Relaxed structures: CdSe/Zn0.4375Cd0.1875Mg0.375Se on InP(001)

Each layer is strained to the substrate's lattice, and an alloy is one quasirandom cell.

Bulk Zn0.4375Cd0.1875Mg0.375Se, strained in its (001) plane (3 Cd, 6 Mg, 16 Se and 7 Zn atoms), relaxed in r2SCAN+rVV10:
32
Lattice="8.3226 0 0 0 8.3226 0 0 0 11.5581" pbc="T T T"
Mg 0.001 4.217 0.746
Zn 4.142 4.235 0.729
Zn 0.016 8.271 0.721
Zn 4.145 8.286 0.723
Se 2.147 4.273 2.144
Se 6.162 4.281 2.13
Se 2.084 8.222 2.074
Se 6.239 8.209 2.053
Cd 2.117 2.06 3.571
Cd 6.196 2.054 3.56
Zn 2.11 6.272 3.568
Zn 6.212 6.274 3.561
Se 8.318 6.245 4.887
Se 4.165 6.304 4.975
Se 8.321 2.083 5.118
Se 4.153 2.014 5.221
Mg 4.162 4.221 6.524
Mg 8.321 4.221 6.478
Zn 4.153 8.245 6.5
Mg 8.322 8.264 6.473
Se 2.139 8.202 7.918
Se 6.181 8.287 7.902
Se 6.254 4.149 7.985
Se 2.071 4.287 7.99
Mg 6.233 2.026 9.426
Cd 2.109 2.059 9.428
Mg 6.237 6.244 9.423
Zn 2.109 6.271 9.44
Se 0.067 6.306 10.812
Se 4.109 6.256 10.866
Se 8.279 2.02 10.966
Se 4.215 2.094 11.022

A superlattice of the two layers (29 Cd, 7 Mg, 48 Se and 12 Zn atoms), relaxed in r2SCAN:
96
Lattice="8.3226 0 0 0 8.3226 0 0 0 36.6805" pbc="T T T"
Cd 4.165 4.233 0.835
Cd 8.322 4.228 0.821
Cd 8.322 8.266 0.826
Cd 4.165 8.262 0.86
Se 2.078 4.19 2.443
Se 6.248 4.192 2.448
Se 2.072 8.297 2.454
Se 6.254 8.296 2.459
Cd 2.08 2.085 4.035
Cd 6.246 2.085 4.037
Cd 2.079 6.24 4.093
Cd 6.248 6.239 4.099
Se 0.003 2.08 5.664
Se 4.162 2.08 5.659
Se 0.004 6.239 5.708
Se 4.162 6.24 5.701
Cd 0.003 0.011 7.301
Cd 4.163 0.01 7.297
Cd 0.003 4.146 7.302
Cd 4.163 4.147 7.298
Se 2.084 4.156 8.916
Se 6.244 4.157 8.916
Se 2.084 8.321 8.918
Se 6.244 8.322 8.917
Cd 2.081 2.078 10.532
Cd 6.246 2.079 10.531
Cd 2.081 6.237 10.535
Cd 6.246 6.238 10.534
Se 4.164 2.085 12.143
Se 0.002 2.08 12.15
Se 0.002 6.236 12.161
Se 4.164 6.232 12.154
Cd 0.001 0.003 13.77
Cd 4.162 0.003 13.753
Cd 0.001 4.151 13.78
Cd 4.163 4.152 13.777
Se 2.091 0.021 15.377
Se 6.233 0.022 15.378
Se 2.083 4.137 15.4
Se 6.242 4.136 15.402
Cd 2.097 2.067 17.046
Cd 6.225 2.066 17.048
Cd 2.093 6.252 16.968
Cd 6.229 6.252 16.968
Se 4.161 6.245 18.605
Se 8.321 6.29 18.562
Se 0 2.021 18.658
Se 4.16 2.096 18.708
Zn 4.153 4.224 20.015
Mg 8.316 4.195 20.014
Zn 0.003 8.277 19.989
Zn 4.158 8.291 19.987
Se 2.083 8.22 21.334
Se 6.239 8.225 21.334
Se 2.141 4.27 21.414
Se 6.169 4.261 21.418
Zn 2.106 6.271 22.845
Zn 6.215 6.272 22.834
Cd 2.11 2.056 22.853
Cd 6.204 2.052 22.87
Se 8.316 6.247 24.174
Se 4.165 6.307 24.25
Se 0.006 2.086 24.425
Se 4.146 2.019 24.508
Mg 4.163 4.229 25.798
Mg 8.319 4.233 25.779
Zn 4.152 8.247 25.785
Mg 8.316 8.259 25.767
Se 2.136 8.2 27.2
Se 6.177 8.3 27.193
Se 6.244 4.164 27.272
Se 2.077 4.284 27.27
Mg 6.21 2.044 28.717
Cd 2.105 2.055 28.718
Zn 2.108 6.268 28.721
Mg 6.22 6.259 28.712
Se 0.059 6.306 30.084
Se 8.266 2.01 30.245
Se 4.102 6.253 30.161
Se 4.206 2.09 30.324
Mg 0.009 4.214 31.563
Zn 4.141 4.235 31.595
Zn 0.015 8.261 31.57
Zn 4.142 8.278 31.589
Se 2.076 8.218 32.942
Se 6.243 8.198 32.914
Se 2.128 4.279 32.988
Se 6.187 4.296 32.961
Cd 2.095 2.073 34.426
Cd 6.225 2.071 34.383
Zn 2.095 6.262 34.441
Zn 6.228 6.262 34.435
Se 4.163 6.262 35.807
Se 8.322 6.251 35.78
Se 4.173 2.078 36.018
Se 8.31 2.084 35.985
